Relaxed structures: Fd-3m C(100) on R-3m CaCN2(01-12)

6 cells of C(100) on 2 of CaCN2(01-12), with [001] along [2-1-10]; the film is strained by +3.0% and +0.8% in the plane and −0.3% along its normal. The learned potential PET-MAD placed the film on the substrate, for up to three pairs of terminations. DFT then relaxed up to 6 Å on each side of the interface, with the rest of the substrate held and the rest of the film rigid, and the same atoms of each slab alone.

The strained slab of Fd-3m C(100) alone (C96H12), relaxed in r2SCAN+rVV10:
108
Lattice="3.6669 0 0 0 10.7578 0 0 0 28" pbc="T T F"
C 1.036 2.459 6.962
C 2.023 3.442 6.965
C 1.034 6.042 6.96
C 2.026 7.021 6.965
C 1.036 9.63 6.965
C 2.026 10.61 6.964
C 1.529 1.156 7.627
C 3.363 2.949 7.614
C 1.527 4.743 7.629
C 3.365 6.53 7.613
C 1.53 8.325 7.627
C 3.365 10.121 7.615
C 0.549 0.325 8.566
C 2.511 1.988 8.566
C 0.545 3.911 8.566
C 2.514 5.571 8.565
C 0.547 7.492 8.564
C 2.513 9.16 8.564
C 1.527 2.949 9.436
C 1.53 6.533 9.437
C 1.532 10.12 9.435
C 3.362 1.156 9.485
C 3.363 4.741 9.488
C 3.363 8.327 9.484
C 2.441 0.255 10.343
C 0.618 2.053 10.342
C 2.441 3.838 10.343
C 0.619 5.641 10.344
C 2.443 7.426 10.343
C 0.62 9.227 10.341
C 1.53 1.154 11.229
C 3.364 2.947 11.229
C 1.53 4.74 11.229
C 3.364 6.533 11.229
C 1.53 8.326 11.229
C 3.364 10.119 11.229
C 0.614 0.258 12.116
C 2.447 2.051 12.116
C 0.614 3.844 12.116
C 2.447 5.637 12.116
C 0.614 7.43 12.116
C 2.447 9.223 12.116
C 3.364 1.154 13.003
C 1.53 2.947 13.003
C 3.364 4.74 13.003
C 1.53 6.533 13.003
C 3.364 8.326 13.003
C 1.53 10.119 13.003
C 2.447 0.258 13.889
C 0.614 2.051 13.889
C 2.447 3.844 13.889
C 0.614 5.637 13.889
C 2.447 7.43 13.889
C 0.614 9.223 13.889
C 1.53 1.154 14.776
C 3.364 2.947 14.776
C 1.53 4.74 14.776
C 3.364 6.533 14.776
C 1.53 8.326 14.776
C 3.364 10.119 14.776
C 0.614 0.258 15.663
C 2.447 2.051 15.663
C 0.614 3.844 15.663
C 2.447 5.637 15.663
C 0.614 7.43 15.663
C 2.447 9.223 15.663
C 3.364 1.154 16.545
C 1.53 2.947 16.545
C 3.364 4.74 16.545
C 1.53 6.533 16.545
C 3.364 8.326 16.545
C 1.53 10.119 16.545
C 2.447 0.258 17.429
C 0.614 2.051 17.429
C 2.447 3.844 17.429
C 0.614 5.637 17.429
C 2.447 7.43 17.429
C 0.614 9.223 17.429
C 1.529 1.153 18.309
C 3.362 2.946 18.309
C 1.529 4.739 18.309
C 3.362 6.532 18.309
C 1.529 8.325 18.309
C 3.362 10.117 18.309
C 0.609 0.255 19.206
C 2.442 2.047 19.206
C 0.609 3.84 19.206
C 2.442 5.633 19.206
C 0.609 7.426 19.206
C 2.442 9.219 19.206
C 3.467 1.258 20.038
C 1.634 3.051 20.038
C 3.467 4.844 20.038
C 1.634 6.637 20.038
C 3.467 8.43 20.038
C 1.634 10.223 20.038
H 2.315 0.203 20.305
H 0.482 1.996 20.305
H 2.315 3.789 20.305
H 0.482 5.582 20.305
H 2.315 7.375 20.305
H 0.482 9.168 20.305
H 3.192 0.936 21.042
H 1.359 2.729 21.042
H 3.192 4.522 21.042
H 1.359 6.315 21.042
H 3.192 8.108 21.042
H 1.359 9.901 21.042
